Relaxed point defects in SrTl2O4 (Pnma)

Each is one defect in a periodic cell, named by the atoms that it adds and removes. Nearby atoms may have rearranged, and its site needn't be the most stable one. Unless it was free, the lattice is the bulk crystal's, which may come from another functional.

One O vacancy (O47Sr12Tl24, charge +2), loosely relaxed in r2SCAN:
83
Lattice="10.0757 0 0 0 10.2889 0 0 0 11.7663" pbc="T T T"
O 6.31 0.859 0.151
O 6.306 4.314 0.305
O 6.307 7.694 0.306
O 9.176 0.86 0.89
O 9.191 4.286 0.877
O 9.191 7.721 0.876
Tl 4.243 0.859 1.253
Tl 0.751 2.579 1.281
Tl 4.244 4.307 1.293
Tl 0.772 6.004 1.283
Tl 4.244 7.7 1.293
Tl 0.75 9.43 1.281
Sr 7.521 2.581 1.828
Sr 7.523 6.003 1.816
Sr 7.522 9.426 1.828
O 2.128 0.861 2.05
O 2.141 4.285 2.075
O 2.141 7.727 2.076
O 4.887 2.57 2.54
O 4.887 9.438 2.54
O 4.846 6.004 2.633
O 9.904 2.582 3.294
O 9.916 6.005 3.299
O 9.903 9.428 3.293
O 7.171 0.86 3.807
O 7.17 4.276 3.822
O 7.17 7.732 3.822
Sr 2.476 2.581 4.057
Sr 2.494 6.004 4.107
Sr 2.475 9.427 4.058
Tl 9.309 0.859 4.587
Tl 5.816 2.566 4.6
Tl 9.298 4.295 4.622
Tl 5.82 6.003 4.618
Tl 9.297 7.713 4.622
Tl 5.815 9.439 4.599
O 4.17 0.858 4.872
O 4.19 4.249 5.02
O 4.189 7.754 5.02
O 1.307 0.86 5.641
O 1.291 4.28 5.639
O 1.291 7.728 5.64
O 8.813 2.572 6.136
O 8.813 9.432 6.137
O 8.82 6.002 6.166
O 5.832 2.458 6.83
O 5.892 6.002 6.782
O 5.831 9.549 6.828
Tl 4.132 0.859 7.013
Tl 0.8 2.575 7.156
Tl 4.252 4.293 7.179
Tl 0.793 6.003 7.172
Tl 4.251 7.715 7.179
Tl 0.8 9.431 7.156
Sr 7.694 0.857 7.573
Sr 7.58 4.28 7.65
Sr 7.576 7.724 7.652
O 2.954 2.506 8.028
O 2.91 6.003 8.011
O 2.955 9.499 8.03
O 0.162 0.857 8.488
O 0.183 4.267 8.486
O 0.187 7.735 8.488
O 5.24 4.261 9.172
O 5.258 7.744 9.163
O 7.871 2.536 9.625
O 7.936 5.999 9.649
O 7.874 9.466 9.626
Sr 2.413 0.858 10.007
Sr 2.55 4.289 9.995
Sr 2.547 7.716 9.995
Tl 9.233 0.857 10.499
Tl 9.298 4.301 10.484
Tl 5.837 6.003 10.494
Tl 9.297 7.703 10.483
Tl 5.888 2.668 10.579
Tl 5.889 9.338 10.578
O 0.832 2.576 10.884
O 0.869 6.002 10.888
O 0.832 9.429 10.884
O 3.833 2.523 11.392
O 3.833 9.481 11.39
O 3.79 6.004 11.488

One O vacancy (O47Sr12Tl24), loosely relaxed in r2SCAN:
83
Lattice="10.0757 0 0 0 10.2889 0 0 0 11.7663" pbc="T T T"
O 6.281 0.857 0.316
O 6.287 4.259 0.312
O 6.285 7.746 0.315
O 9.209 0.856 0.859
O 9.209 4.277 0.878
O 9.208 7.725 0.88
Tl 4.23 0.857 1.275
Tl 0.789 2.562 1.257
Tl 4.254 4.277 1.298
Tl 0.78 6.001 1.285
Tl 4.253 7.727 1.296
Tl 0.789 9.44 1.257
Sr 7.546 2.56 1.753
Sr 7.518 6.001 1.777
Sr 7.545 9.442 1.756
O 2.125 0.858 2.119
O 2.14 4.288 2.103
O 2.141 7.714 2.102
O 4.851 6.003 2.618
O 4.741 2.518 2.735
O 4.74 9.488 2.737
O 9.912 2.575 3.279
O 9.899 6.001 3.283
O 9.914 9.426 3.28
O 7.185 4.298 3.74
O 7.184 7.704 3.742
O 7.169 0.855 3.773
Sr 2.431 2.638 4.068
Sr 2.484 6.002 4.112
Sr 2.43 9.367 4.071
Tl 9.321 0.857 4.602
Tl 5.905 2.655 4.586
Tl 9.292 4.291 4.609
Tl 5.798 6.002 4.623
Tl 9.29 7.711 4.609
Tl 5.899 9.35 4.589
O 4.157 4.287 5.017
O 4.155 7.715 5.018
O 1.381 0.858 5.564
O 1.268 4.301 5.603
O 1.267 7.701 5.603
O 8.846 2.558 6.134
O 8.805 6.001 6.137
O 8.851 9.446 6.134
O 5.971 2.626 6.704
O 5.976 9.362 6.708
O 5.903 5.999 6.771
Tl 4.154 0.86 6.945
Tl 0.812 2.586 7.167
Tl 4.242 4.271 7.187
Tl 0.8 6.001 7.17
Tl 4.246 7.731 7.187
Tl 0.812 9.417 7.166
Sr 7.549 0.853 7.644
Sr 7.606 4.295 7.681
Sr 7.609 7.7 7.684
O 2.899 6.004 8.008
O 2.848 2.668 8.064
O 2.85 9.342 8.055
O 0.172 0.856 8.443
O 0.12 4.305 8.467
O 0.128 7.698 8.471
O 5.201 0.855 9.125
O 5.238 4.283 9.18
O 5.236 7.717 9.182
O 7.935 2.562 9.669
O 7.921 6.002 9.698
O 7.937 9.436 9.67
Sr 2.59 0.858 9.927
Sr 2.557 4.295 10.01
Sr 2.556 7.705 10.007
Tl 9.309 0.855 10.45
Tl 5.81 2.543 10.467
Tl 9.293 4.285 10.482
Tl 5.822 6 10.506
Tl 9.294 7.715 10.484
Tl 5.811 9.458 10.468
O 0.872 2.565 10.867
O 0.867 6.001 10.895
O 0.873 9.435 10.868
O 3.766 2.569 11.527
O 3.784 6 11.508
O 3.765 9.431 11.528

One O vacancy (O47Sr12Tl24, charge +1, atomic moments summing to 0.8 μB), loosely relaxed in r2SCAN:
83
Lattice="10.0757 0 0 0 10.2889 0 0 0 11.7663" pbc="T T T"
O 6.289 0.857 0.328
O 6.289 4.267 0.312
O 6.288 7.737 0.314
O 9.226 0.856 0.858
O 9.222 4.277 0.87
O 9.222 7.725 0.871
Tl 0.801 9.434 1.25
Tl 4.236 0.857 1.279
Tl 0.801 2.568 1.25
Tl 4.249 4.281 1.299
Tl 0.788 6.001 1.271
Tl 4.248 7.722 1.299
Sr 7.58 2.565 1.742
Sr 7.581 9.438 1.742
Sr 7.531 6.002 1.768
O 2.119 0.857 2.098
O 2.131 4.291 2.091
O 2.132 7.71 2.09
O 4.829 6.002 2.624
O 4.681 2.516 2.745
O 4.678 9.487 2.745
O 9.92 2.567 3.291
O 9.925 6.001 3.287
O 9.922 9.434 3.292
O 7.188 4.298 3.735
O 7.186 7.704 3.737
O 7.152 0.855 3.76
Sr 2.416 2.643 4.05
Sr 2.486 6.002 4.103
Sr 2.415 9.361 4.051
Tl 9.307 0.856 4.591
Tl 5.903 2.648 4.558
Tl 9.291 4.3 4.603
Tl 5.81 6.001 4.604
Tl 9.291 7.702 4.604
Tl 5.899 9.356 4.559
O 4.17 4.273 5.02
O 4.169 7.731 5.02
O 1.516 0.857 5.623
O 1.265 4.288 5.618
O 1.265 7.714 5.618
O 8.814 2.548 6.115
O 8.793 6.001 6.142
O 8.816 9.455 6.116
O 5.827 2.473 6.689
O 5.828 9.52 6.692
O 5.911 5.999 6.756
Tl 4.201 0.857 7.229
Tl 0.81 2.576 7.159
Tl 4.237 4.299 7.175
Tl 0.78 6.001 7.172
Tl 4.238 7.702 7.175
Tl 0.81 9.426 7.159
Sr 7.586 0.854 7.664
Sr 7.59 4.282 7.68
Sr 7.59 7.716 7.682
O 2.899 2.595 8.026
O 2.888 6.002 8.012
O 2.899 9.41 8.023
O 0.155 0.857 8.423
O 0.124 4.282 8.45
O 0.127 7.719 8.452
O 5.262 4.274 9.143
O 5.264 7.726 9.143
O 5.23 0.856 9.21
O 7.933 2.565 9.665
O 7.922 6.001 9.678
O 7.934 9.436 9.666
Sr 2.564 0.857 10.021
Sr 2.562 4.288 10.007
Sr 2.562 7.713 10.006
Tl 9.301 0.856 10.449
Tl 5.832 2.571 10.509
Tl 9.298 4.286 10.471
Tl 5.818 6.001 10.496
Tl 9.298 7.715 10.471
Tl 5.832 9.43 10.509
O 0.871 2.565 10.855
O 0.869 6.001 10.873
O 0.872 9.436 10.855
O 3.775 2.579 11.528
O 3.787 6.001 11.495
O 3.775 9.422 11.528
